Relaxed structures: P63/mcm Ti5Si3(10-10) on Pm-3m YMg(100)

3 cells of Ti5Si3(10-10) on 8 of YMg(100), with [1-210] along [010]; the film is strained by +2.2% and −0.7% in the plane and −0.7% along its normal. The learned potential PET-MAD placed the film on the substrate, for up to three pairs of terminations. DFT then relaxed up to 6 Å on each side of the interface, with the rest of the substrate held and the rest of the film rigid, and the same atoms of each slab alone.

The interface (32 Mg, 36 Si, 60 Ti and 32 Y atoms), relaxed in r2SCAN+rVV10:
160
Lattice="7.6049 0 0 0 15.2098 0 0 0 40.32" pbc="T T F"
Mg 1.901 1.901 6.893
Mg 5.703 1.901 6.893
Mg 1.901 5.703 6.893
Mg 5.703 5.703 6.893
Mg 1.901 9.506 6.893
Mg 5.703 9.506 6.893
Mg 1.901 13.308 6.893
Mg 5.703 13.308 6.893
Y 3.8 0 8.836
Y 7.603 0 8.836
Y 3.8 3.802 8.836
Y 7.603 3.802 8.836
Y 3.8 7.605 8.836
Y 7.603 7.605 8.836
Y 3.8 11.407 8.836
Y 7.603 11.407 8.836
Mg 1.903 1.901 10.747
Mg 5.705 1.901 10.747
Mg 1.903 5.703 10.747
Mg 5.705 5.703 10.747
Mg 1.903 9.506 10.747
Mg 5.705 9.506 10.747
Mg 1.903 13.308 10.747
Mg 5.705 13.308 10.747
Y 0 0 12.621
Y 3.803 0 12.621
Y 0 3.803 12.621
Y 3.803 3.803 12.621
Y 0 7.605 12.621
Y 3.803 7.605 12.621
Y 0 11.407 12.621
Y 3.803 11.407 12.621
Mg 1.901 1.901 14.522
Mg 5.704 1.901 14.522
Mg 1.901 5.704 14.522
Mg 5.704 5.704 14.522
Mg 1.901 9.506 14.522
Mg 5.704 9.506 14.522
Mg 1.901 13.309 14.522
Mg 5.704 13.309 14.522
Y 0.022 0.078 16.4
Y 3.805 3.794 16.362
Y 0.015 7.507 16.449
Y 3.781 7.683 16.401
Y 7.603 11.4 16.363
Y 3.788 15.112 16.448
Y 7.587 3.822 16.481
Y 3.821 11.425 16.482
Mg 5.554 1.825 18.261
Mg 2.021 1.895 18.31
Mg 5.473 5.785 18.303
Mg 5.856 9.431 18.264
Mg 1.782 9.501 18.312
Mg 5.935 13.39 18.301
Mg 2.11 5.705 18.374
Mg 1.694 13.311 18.374
Y 7.406 3.852 19.992
Y 4.003 11.461 19.994
Y 0.027 0.403 20.32
Y 0.044 7.26 20.277
Y 3.777 8.011 20.32
Y 3.762 14.869 20.275
Y 3.768 3.68 20.356
Y 0.038 11.287 20.357
Ti 2.749 1.17 22.426
Ti 2.767 6.149 22.379
Ti 1.058 8.776 22.426
Ti 1.04 13.754 22.379
Ti 0.986 3.646 22.547
Ti 2.821 11.25 22.547
Ti 5.687 2.382 22.711
Ti 5.724 9.987 22.711
Ti 5.696 4.923 22.769
Ti 5.716 12.528 22.771
Ti 5.719 7.462 22.889
Ti 5.693 15.066 22.888
Si 0.366 6.242 23.079
Si 3.441 13.846 23.077
Si 0.349 1.057 23.163
Si 3.436 3.665 23.185
Si 3.458 8.662 23.164
Si 0.371 11.27 23.185
Si 4.22 1.152 24.599
Si 7.117 3.636 24.614
Si 4.208 6.177 24.586
Si 7.192 8.757 24.599
Si 4.295 11.24 24.614
Si 7.204 13.782 24.587
Ti 1.873 2.391 24.935
Ti 1.863 4.924 24.921
Ti 1.894 7.458 24.936
Ti 1.934 9.996 24.936
Ti 1.944 12.528 24.92
Ti 1.913 15.063 24.936
Ti 6.639 1.107 25.502
Ti 4.741 3.661 25.519
Ti 6.644 6.194 25.47
Ti 4.774 8.711 25.502
Ti 6.671 11.266 25.519
Ti 4.768 13.799 25.469
Si 1.056 1.118 27.084
Ti 3.76 1.127 27.091
Ti 0.021 3.653 27.092
Si 2.726 3.659 27.084
Si 1.051 6.19 27.08
Ti 3.758 6.186 27.086
Ti 0.047 8.733 27.092
Si 2.751 8.72 27.084
Si 1.081 11.266 27.084
Ti 3.786 11.257 27.091
Ti 0.049 13.792 27.087
Si 2.756 13.793 27.08
Ti 6.637 1.125 28.68
Ti 4.775 3.651 28.681
Ti 6.637 6.194 28.68
Ti 4.775 8.722 28.681
Ti 6.637 11.264 28.68
Ti 4.775 13.791 28.681
Ti 1.902 2.389 29.222
Ti 1.904 4.923 29.221
Ti 1.902 7.459 29.222
Ti 1.904 9.993 29.221
Ti 1.902 12.529 29.222
Ti 1.904 15.062 29.221
Si 4.199 1.119 29.59
Si 7.212 3.659 29.593
Si 4.199 6.189 29.59
Si 7.212 8.729 29.593
Si 4.199 11.259 29.59
Si 7.212 13.799 29.593
Si 0.41 1.118 30.973
Si 3.393 3.654 30.972
Si 0.41 6.188 30.973
Si 3.393 8.724 30.972
Si 0.41 11.258 30.973
Si 3.393 13.794 30.972
Ti 5.704 2.387 31.327
Ti 5.702 4.922 31.329
Ti 5.704 7.457 31.327
Ti 5.702 9.992 31.329
Ti 5.704 12.527 31.327
Ti 5.702 15.062 31.329
Ti 2.854 1.119 31.889
Ti 0.955 3.653 31.89
Ti 2.854 6.189 31.889
Ti 0.955 8.723 31.89
Ti 2.854 11.259 31.889
Ti 0.955 13.793 31.89
Ti 7.445 1.123 33.392
Ti 3.963 3.656 33.392
Ti 7.445 6.193 33.392
Ti 3.963 8.726 33.392
Ti 7.445 11.263 33.392
Ti 3.963 13.796 33.392
Si 4.835 1.123 33.457
Si 6.576 3.656 33.454
Si 4.835 6.193 33.457
Si 6.576 8.726 33.454
Si 4.835 11.262 33.457
Si 6.576 13.796 33.454

The strained slab of P63/mcm Ti5Si3(10-10) alone (36 Si and 60 Ti atoms), relaxed in r2SCAN+rVV10:
96
Lattice="7.6049 0 0 0 15.2098 0 0 0 24" pbc="T T F"
Ti 2.956 1.12 6.541
Ti 0.858 3.655 6.541
Ti 2.956 6.19 6.541
Ti 0.858 8.725 6.542
Ti 2.956 11.26 6.541
Ti 0.858 13.795 6.542
Ti 5.71 2.388 6.938
Ti 5.71 4.923 6.938
Ti 5.709 7.457 6.938
Ti 5.71 9.992 6.938
Ti 5.71 12.527 6.938
Ti 5.709 15.062 6.938
Si 0.41 1.12 6.96
Si 3.404 3.655 6.962
Si 0.41 6.19 6.961
Si 3.404 8.725 6.961
Si 0.41 11.26 6.959
Si 3.404 13.795 6.961
Si 4.256 1.12 8.701
Si 7.162 3.655 8.702
Si 4.256 6.19 8.701
Si 7.162 8.725 8.702
Si 4.256 11.26 8.701
Si 7.162 13.795 8.702
Ti 1.907 2.388 8.917
Ti 1.907 4.923 8.918
Ti 1.907 7.457 8.917
Ti 1.907 9.992 8.918
Ti 1.907 12.527 8.917
Ti 1.907 15.062 8.918
Ti 6.689 1.12 9.505
Ti 4.729 3.655 9.506
Ti 6.689 6.19 9.506
Ti 4.729 8.725 9.506
Ti 6.689 11.26 9.505
Ti 4.729 13.795 9.506
Si 1.079 1.121 11.107
Ti 3.753 1.119 11.137
Ti 0.06 3.656 11.138
Si 2.735 3.654 11.107
Si 1.079 6.191 11.107
Ti 3.753 6.189 11.137
Ti 0.06 8.726 11.138
Si 2.735 8.724 11.107
Si 1.079 11.261 11.107
Ti 3.753 11.259 11.137
Ti 0.06 13.796 11.138
Si 2.735 13.794 11.107
Ti 6.64 1.124 12.71
Ti 4.778 3.651 12.711
Ti 6.64 6.194 12.71
Ti 4.778 8.721 12.711
Ti 6.64 11.264 12.71
Ti 4.778 13.791 12.711
Ti 1.905 2.388 13.252
Ti 1.907 4.922 13.25
Ti 1.905 7.458 13.252
Ti 1.907 9.992 13.25
Ti 1.905 12.528 13.252
Ti 1.907 15.062 13.25
Si 4.202 1.119 13.62
Si 7.215 3.659 13.622
Si 4.202 6.189 13.62
Si 7.215 8.729 13.622
Si 4.202 11.259 13.62
Si 7.215 13.799 13.622
Si 0.413 1.117 15.003
Si 3.396 3.654 15.001
Si 0.413 6.187 15.003
Si 3.396 8.724 15.001
Si 0.413 11.257 15.003
Si 3.396 13.794 15.001
Ti 5.707 2.387 15.356
Ti 5.705 4.921 15.358
Ti 5.707 7.457 15.356
Ti 5.705 9.991 15.358
Ti 5.707 12.527 15.356
Ti 5.705 15.061 15.358
Ti 2.857 1.118 15.919
Ti 0.958 3.652 15.92
Ti 2.857 6.188 15.919
Ti 0.958 8.722 15.92
Ti 2.857 11.258 15.919
Ti 0.958 13.792 15.92
Ti 7.448 1.123 17.422
Ti 3.967 3.656 17.422
Ti 7.448 6.193 17.422
Ti 3.967 8.726 17.422
Ti 7.448 11.263 17.422
Ti 3.967 13.796 17.422
Si 4.838 1.122 17.487
Si 6.579 3.656 17.483
Si 4.838 6.192 17.487
Si 6.579 8.726 17.483
Si 4.838 11.262 17.487
Si 6.579 13.796 17.483

The interface (32 Mg, 36 Si, 60 Ti and 32 Y atoms), relaxed in r2SCAN+rVV10:
160
Lattice="7.6049 0 0 0 15.2098 0 0 0 40.32" pbc="T T F"
Mg 1.901 1.901 6.695
Mg 5.703 1.901 6.695
Mg 1.901 5.703 6.695
Mg 5.703 5.703 6.695
Mg 1.901 9.506 6.695
Mg 5.703 9.506 6.695
Mg 1.901 13.308 6.695
Mg 5.703 13.308 6.695
Y 3.8 0 8.638
Y 7.603 0 8.638
Y 3.8 3.802 8.638
Y 7.603 3.802 8.638
Y 3.8 7.605 8.638
Y 7.603 7.605 8.638
Y 3.8 11.407 8.638
Y 7.603 11.407 8.638
Mg 1.903 1.901 10.549
Mg 5.705 1.901 10.549
Mg 1.903 5.703 10.549
Mg 5.705 5.703 10.549
Mg 1.903 9.506 10.549
Mg 5.705 9.506 10.549
Mg 1.903 13.308 10.549
Mg 5.705 13.308 10.549
Y 0 0 12.423
Y 3.803 0 12.423
Y 0 3.803 12.423
Y 3.803 3.803 12.423
Y 0 7.605 12.423
Y 3.803 7.605 12.423
Y 0 11.407 12.423
Y 3.803 11.407 12.423
Mg 1.901 1.901 14.324
Mg 5.704 1.901 14.324
Mg 1.901 5.704 14.324
Mg 5.704 5.704 14.324
Mg 1.901 9.506 14.324
Mg 5.704 9.506 14.324
Mg 1.901 13.309 14.324
Mg 5.704 13.309 14.324
Y 0.037 0.068 16.239
Y 0.037 3.736 16.24
Y 3.801 3.869 16.185
Y 0.003 7.543 16.183
Y 3.766 7.672 16.241
Y 3.767 11.339 16.24
Y 0.003 11.471 16.182
Y 3.8 15.144 16.184
Mg 5.708 5.706 18.023
Mg 5.707 13.308 18.022
Mg 5.568 1.901 18.102
Mg 1.898 5.705 18.117
Mg 5.844 9.507 18.108
Mg 1.899 13.307 18.112
Mg 2.37 1.903 18.201
Mg 1.43 9.508 18.208
Y 0.257 0.169 19.833
Y 0.25 3.63 19.835
Y 3.555 7.775 19.829
Y 3.554 11.242 19.829
Y 4.223 4.125 20.393
Y 7.178 7.279 20.41
Y 7.177 11.736 20.409
Y 4.229 14.889 20.396
Si 7.107 4.618 22.296
Si 4.332 6.801 22.288
Si 4.332 12.217 22.288
Si 7.106 14.4 22.295
Si 4.22 1.904 22.37
Si 7.215 9.509 22.375
Ti 1.916 5.707 22.487
Ti 1.916 13.311 22.487
Ti 1.909 0.607 22.604
Ti 1.909 3.201 22.604
Ti 1.919 8.212 22.605
Ti 1.919 10.806 22.605
Ti 6.767 1.904 22.87
Ti 4.668 9.509 22.858
Ti 4.796 4.352 23.442
Ti 4.796 14.665 23.444
Ti 6.636 7.063 23.455
Ti 6.636 11.955 23.455
Si 1.027 1.905 24.725
Si 2.809 9.509 24.724
Ti 3.719 1.904 24.848
Ti 0.016 4.434 24.794
Si 2.679 4.488 24.776
Si 1.157 6.925 24.777
Ti 3.819 6.978 24.79
Ti 3.819 12.04 24.79
Si 1.157 12.094 24.777
Si 2.679 14.53 24.776
Ti 0.016 14.584 24.793
Ti 0.118 9.509 24.85
Ti 6.607 1.905 26.319
Ti 4.835 9.509 26.316
Ti 4.767 4.447 26.381
Ti 6.676 6.968 26.384
Ti 6.676 12.052 26.384
Ti 4.767 14.572 26.381
Ti 1.896 0.645 26.913
Ti 1.895 3.164 26.914
Ti 1.919 5.707 26.947
Ti 1.942 8.25 26.914
Ti 1.943 10.769 26.913
Ti 1.919 13.312 26.948
Si 4.219 1.905 27.302
Si 7.224 4.441 27.305
Si 4.219 6.975 27.302
Si 7.224 9.511 27.305
Si 4.219 12.045 27.302
Si 7.224 14.581 27.305
Si 0.415 1.903 28.68
Si 3.422 4.44 28.68
Si 0.415 6.973 28.68
Si 3.422 9.51 28.68
Si 0.415 12.043 28.68
Si 3.422 14.58 28.68
Ti 5.721 0.637 29.049
Ti 5.72 3.173 29.046
Ti 5.721 5.707 29.049
Ti 5.72 8.243 29.046
Ti 5.721 10.777 29.049
Ti 5.72 13.313 29.046
Ti 2.846 1.901 29.599
Ti 0.994 4.436 29.599
Ti 2.846 6.971 29.599
Ti 0.994 9.506 29.599
Ti 2.846 12.041 29.599
Ti 0.994 14.576 29.599
Si 4.869 1.908 31.182
Ti 7.604 1.904 31.153
Ti 3.838 4.439 31.152
Si 6.573 4.439 31.182
Si 4.869 6.978 31.182
Ti 7.604 6.974 31.153
Ti 3.838 9.509 31.152
Si 6.573 9.509 31.182
Si 4.869 12.048 31.182
Ti 7.604 12.044 31.153
Ti 3.838 14.579 31.152
Si 6.573 14.579 31.182
Ti 2.874 1.915 32.8
Ti 0.964 4.453 32.801
Ti 2.874 6.985 32.8
Ti 0.964 9.523 32.801
Ti 2.874 12.055 32.8
Ti 0.964 14.593 32.801
Ti 5.722 0.642 33.3
Ti 5.715 3.178 33.304
Ti 5.722 5.712 33.3
Ti 5.715 8.248 33.304
Ti 5.722 10.782 33.3
Ti 5.715 13.318 33.304
Si 0.404 1.919 33.669
Si 3.429 4.453 33.667
Si 0.404 6.989 33.669
Si 3.429 9.523 33.667
Si 0.404 12.059 33.669
Si 3.429 14.593 33.667

The strained slab of P63/mcm Ti5Si3(10-10) alone (36 Si and 60 Ti atoms), relaxed in r2SCAN+rVV10:
96
Lattice="7.6049 0 0 0 15.2098 0 0 0 25.6" pbc="T T F"
Si 4.219 1.908 7.112
Si 7.228 4.443 7.113
Si 4.22 6.978 7.112
Si 7.229 9.513 7.113
Si 4.22 12.048 7.112
Si 7.229 14.583 7.113
Ti 1.922 0.64 7.466
Ti 1.921 3.175 7.466
Ti 1.922 5.709 7.466
Ti 1.921 8.245 7.466
Ti 1.922 10.78 7.466
Ti 1.921 13.315 7.466
Ti 6.655 1.908 8.006
Ti 4.792 4.443 8.005
Ti 6.655 6.978 8.006
Ti 4.792 9.513 8.005
Ti 6.655 12.048 8.006
Ti 4.792 14.583 8.005
Si 1.059 1.907 9.591
Ti 3.755 1.907 9.626
Ti 0.089 4.442 9.627
Si 2.785 4.442 9.591
Si 1.059 6.977 9.591
Ti 3.755 6.977 9.626
Ti 0.089 9.512 9.627
Si 2.785 9.512 9.591
Si 1.059 12.047 9.591
Ti 3.755 12.047 9.626
Ti 0.089 14.582 9.627
Si 2.785 14.582 9.591
Ti 6.642 1.908 11.182
Ti 4.808 4.443 11.181
Ti 6.642 6.978 11.181
Ti 4.808 9.512 11.181
Ti 6.642 12.048 11.181
Ti 4.808 14.582 11.181
Ti 1.923 0.64 11.73
Ti 1.922 3.175 11.731
Ti 1.923 5.71 11.73
Ti 1.922 8.245 11.731
Ti 1.923 10.78 11.73
Ti 1.922 13.315 11.731
Si 4.222 1.908 12.112
Si 7.227 4.444 12.114
Si 4.222 6.978 12.112
Si 7.227 9.514 12.114
Si 4.222 12.048 12.112
Si 7.227 14.583 12.114
Si 0.419 1.905 13.49
Si 3.426 4.443 13.489
Si 0.419 6.975 13.49
Si 3.426 9.513 13.489
Si 0.419 12.045 13.49
Si 3.426 14.583 13.489
Ti 5.724 0.64 13.859
Ti 5.724 3.176 13.856
Ti 5.724 5.71 13.859
Ti 5.724 8.246 13.856
Ti 5.724 10.78 13.859
Ti 5.724 13.316 13.856
Ti 2.849 1.904 14.409
Ti 0.998 4.439 14.409
Ti 2.849 6.974 14.409
Ti 0.998 9.509 14.409
Ti 2.849 12.044 14.409
Ti 0.998 14.579 14.409
Ti 0.003 1.907 15.963
Si 4.873 1.911 15.992
Ti 3.842 4.442 15.961
Si 6.577 4.442 15.991
Ti 0.003 6.977 15.963
Si 4.873 6.981 15.992
Ti 3.842 9.512 15.961
Si 6.577 9.512 15.991
Ti 0.003 12.047 15.963
Si 4.873 12.051 15.992
Ti 3.842 14.582 15.961
Si 6.577 14.582 15.991
Ti 2.877 1.917 17.609
Ti 0.967 4.456 17.611
Ti 2.877 6.987 17.609
Ti 0.967 9.526 17.611
Ti 2.877 12.057 17.609
Ti 0.967 14.596 17.611
Ti 5.725 0.645 18.11
Ti 5.718 3.18 18.113
Ti 5.725 5.715 18.11
Ti 5.718 8.251 18.113
Ti 5.725 10.785 18.11
Ti 5.718 13.32 18.113
Si 0.408 1.922 18.479
Si 3.432 4.456 18.477
Si 0.408 6.992 18.479
Si 3.432 9.526 18.477
Si 0.408 12.062 18.479
Si 3.432 14.595 18.477

The interface (32 Mg, 36 Si, 60 Ti and 32 Y atoms), relaxed in r2SCAN+rVV10:
160
Lattice="7.6049 0 0 0 15.2098 0 0 0 40.32" pbc="T T F"
Mg 1.901 1.901 6.919
Mg 5.703 1.901 6.919
Mg 1.901 5.703 6.919
Mg 5.703 5.703 6.919
Mg 1.901 9.506 6.919
Mg 5.703 9.506 6.919
Mg 1.901 13.308 6.919
Mg 5.703 13.308 6.919
Y 3.8 0 8.862
Y 7.603 0 8.862
Y 3.8 3.802 8.862
Y 7.603 3.802 8.862
Y 3.8 7.605 8.862
Y 7.603 7.605 8.862
Y 3.8 11.407 8.862
Y 7.603 11.407 8.862
Mg 1.903 1.901 10.773
Mg 5.705 1.901 10.773
Mg 1.903 5.703 10.773
Mg 5.705 5.703 10.773
Mg 1.903 9.506 10.773
Mg 5.705 9.506 10.773
Mg 1.903 13.308 10.773
Mg 5.705 13.308 10.773
Y 0 0 12.647
Y 3.803 0 12.647
Y 0 3.803 12.647
Y 3.803 3.803 12.647
Y 0 7.605 12.647
Y 3.803 7.605 12.647
Y 0 11.407 12.647
Y 3.803 11.407 12.647
Mg 1.901 1.901 14.548
Mg 5.704 1.901 14.548
Mg 1.901 5.704 14.548
Mg 5.704 5.704 14.548
Mg 1.901 9.506 14.548
Mg 5.704 9.506 14.548
Mg 1.901 13.309 14.548
Mg 5.704 13.309 14.548
Y 7.582 0.014 16.394
Y 7.586 3.796 16.402
Y 0.025 7.618 16.396
Y 0.018 11.4 16.399
Y 3.806 0.021 16.512
Y 3.802 3.789 16.496
Y 3.801 7.624 16.515
Y 3.801 11.391 16.496
Mg 1.615 1.907 18.396
Mg 1.669 5.661 18.44
Mg 5.956 5.759 18.41
Mg 5.993 9.512 18.397
Mg 5.935 13.268 18.432
Mg 1.655 13.362 18.399
Mg 5.899 1.91 18.469
Mg 1.704 9.518 18.47
Y 3.711 0.036 19.991
Y 3.76 3.776 19.954
Y 3.887 7.646 19.989
Y 3.853 11.383 19.955
Y 0.323 7.596 20.839
Y 0.26 11.474 20.849
Y 7.272 15.194 20.831
Y 7.363 3.849 20.86
Si 2.426 2.011 21.929
Si 5.179 9.612 21.928
Si 4.827 4.563 22.427
Si 2.788 12.175 22.426
Ti 5.299 2.021 22.485
Si 2.803 7.104 22.492
Ti 2.296 9.631 22.487
Si 4.799 14.701 22.492
Ti 2.169 4.596 22.558
Ti 5.473 7.063 22.594
Ti 5.451 12.196 22.559
Ti 2.123 14.672 22.595
Ti 0.861 2.033 23.973
Ti 6.748 9.636 23.971
Ti 6.705 4.577 24.076
Ti 0.906 7.094 24.097
Ti 0.904 12.182 24.073
Ti 6.701 14.697 24.096
Ti 3.759 0.768 24.541
Ti 3.768 3.296 24.525
Ti 3.846 8.374 24.544
Ti 3.84 10.901 24.521
Ti 3.813 5.829 24.581
Ti 3.795 13.433 24.584
Si 6.061 2.037 24.946
Si 1.547 9.643 24.948
Si 1.504 4.53 24.976
Si 6.111 7.134 24.994
Si 6.105 12.133 24.977
Si 1.496 14.739 24.996
Si 2.284 2.035 26.307
Si 5.286 4.546 26.324
Si 2.329 7.117 26.329
Si 5.324 9.643 26.307
Si 2.321 12.147 26.323
Si 5.279 14.725 26.329
Ti 7.583 0.768 26.703
Ti 7.588 3.298 26.699
Ti 0.005 5.834 26.699
Ti 0.024 8.373 26.703
Ti 0.02 10.903 26.701
Ti 7.602 13.439 26.699
Ti 4.717 2.033 27.262
Ti 2.877 4.569 27.272
Ti 4.732 7.101 27.278
Ti 2.891 9.635 27.262
Ti 4.731 12.177 27.272
Ti 2.875 14.702 27.278
Ti 1.869 2.021 28.835
Si 6.774 2.036 28.835
Si 0.833 4.569 28.834
Ti 5.739 4.578 28.836
Ti 1.869 7.091 28.835
Si 6.774 7.106 28.835
Si 0.833 9.639 28.834
Ti 5.739 9.648 28.836
Ti 1.869 12.161 28.835
Si 6.774 12.175 28.835
Si 0.833 14.709 28.834
Ti 5.739 14.718 28.836
Ti 4.745 2.036 30.405
Ti 2.861 4.568 30.403
Ti 4.745 7.106 30.405
Ti 2.861 9.638 30.403
Ti 4.745 12.176 30.405
Ti 2.861 14.708 30.403
Ti 0.001 0.766 31.001
Ti 0 3.302 31.004
Ti 0.001 5.836 31.001
Ti 0 8.372 31.004
Ti 0.001 10.906 31.001
Ti 0 13.441 31.004
Si 2.331 2.034 31.286
Si 5.275 4.573 31.287
Si 2.331 7.104 31.286
Si 5.275 9.643 31.287
Si 2.331 12.174 31.286
Si 5.275 14.713 31.287
Si 6.113 2.034 32.826
Si 1.496 4.57 32.821
Si 6.113 7.104 32.826
Si 1.496 9.64 32.821
Si 6.113 12.173 32.826
Si 1.496 14.71 32.821
Ti 3.803 0.769 33.034
Ti 3.802 3.3 33.031
Ti 3.803 5.838 33.034
Ti 3.802 8.37 33.031
Ti 3.803 10.909 33.034
Ti 3.802 13.44 33.031
Ti 1.004 2.035 33.457
Ti 6.605 4.57 33.454
Ti 1.004 7.105 33.457
Ti 6.605 9.64 33.454
Ti 1.004 12.175 33.457
Ti 6.605 14.71 33.454

The strained slab of P63/mcm Ti5Si3(10-10) alone (36 Si and 60 Ti atoms), relaxed in r2SCAN+rVV10:
96
Lattice="7.6049 0 0 0 15.2098 0 0 0 24" pbc="T T F"
Si 2.988 2.107 6.464
Ti 5.627 2.106 6.549
Ti 1.983 4.642 6.549
Si 4.623 4.641 6.464
Si 2.988 7.177 6.464
Ti 5.627 7.176 6.549
Ti 1.983 9.712 6.549
Si 4.623 9.711 6.464
Si 2.989 12.247 6.464
Ti 5.627 12.246 6.549
Ti 1.983 14.782 6.549
Si 4.623 14.781 6.464
Ti 0.96 2.107 8.042
Ti 6.652 4.642 8.042
Ti 0.96 7.177 8.042
Ti 6.652 9.712 8.042
Ti 0.96 12.246 8.042
Ti 6.652 14.782 8.042
Ti 3.806 0.839 8.603
Ti 3.806 3.374 8.604
Ti 3.806 5.909 8.603
Ti 3.806 8.444 8.604
Ti 3.806 10.979 8.603
Ti 3.806 13.514 8.604
Si 6.122 2.107 8.984
Si 1.489 4.642 8.984
Si 6.122 7.177 8.984
Si 1.489 9.712 8.984
Si 6.122 12.247 8.984
Si 1.489 14.782 8.984
Si 2.307 2.106 10.355
Si 5.304 4.643 10.356
Si 2.307 7.176 10.355
Si 5.304 9.713 10.356
Si 2.307 12.246 10.355
Si 5.304 14.783 10.356
Ti 0.003 0.84 10.728
Ti 0.003 3.374 10.727
Ti 0.003 5.91 10.728
Ti 0.003 8.444 10.727
Ti 0.003 10.979 10.728
Ti 0.003 13.514 10.727
Ti 4.726 2.108 11.298
Ti 2.885 4.641 11.298
Ti 4.726 7.178 11.298
Ti 2.885 9.711 11.298
Ti 4.726 12.248 11.298
Ti 2.885 14.781 11.298
Ti 1.871 2.094 12.864
Si 6.776 2.109 12.865
Si 0.835 4.642 12.864
Ti 5.741 4.651 12.865
Ti 1.871 7.164 12.864
Si 6.776 7.179 12.865
Si 0.835 9.712 12.864
Ti 5.741 9.721 12.865
Ti 1.871 12.234 12.864
Si 6.776 12.249 12.865
Si 0.835 14.782 12.864
Ti 5.741 14.791 12.865
Ti 4.747 2.109 14.434
Ti 2.863 4.641 14.433
Ti 4.747 7.179 14.434
Ti 2.863 9.711 14.433
Ti 4.747 12.249 14.434
Ti 2.863 14.781 14.433
Ti 0.002 0.839 15.031
Ti 0.002 3.375 15.034
Ti 0.002 5.909 15.031
Ti 0.002 8.445 15.034
Ti 0.002 10.979 15.031
Ti 0.002 13.515 15.034
Si 2.333 2.107 15.315
Si 5.277 4.646 15.316
Si 2.333 7.177 15.315
Si 5.277 9.716 15.316
Si 2.333 12.247 15.315
Si 5.277 14.786 15.316
Si 1.498 4.644 16.85
Si 1.498 9.714 16.85
Si 1.498 14.784 16.85
Si 6.115 2.107 16.856
Si 6.115 7.177 16.856
Si 6.115 12.247 16.856
Ti 3.805 0.842 17.063
Ti 3.804 3.373 17.061
Ti 3.805 5.912 17.063
Ti 3.804 8.443 17.061
Ti 3.805 10.982 17.063
Ti 3.804 13.513 17.061
Ti 1.006 2.108 17.487
Ti 6.607 4.643 17.484
Ti 1.006 7.178 17.487
Ti 6.607 9.713 17.484
Ti 1.006 12.248 17.487
Ti 6.607 14.783 17.484
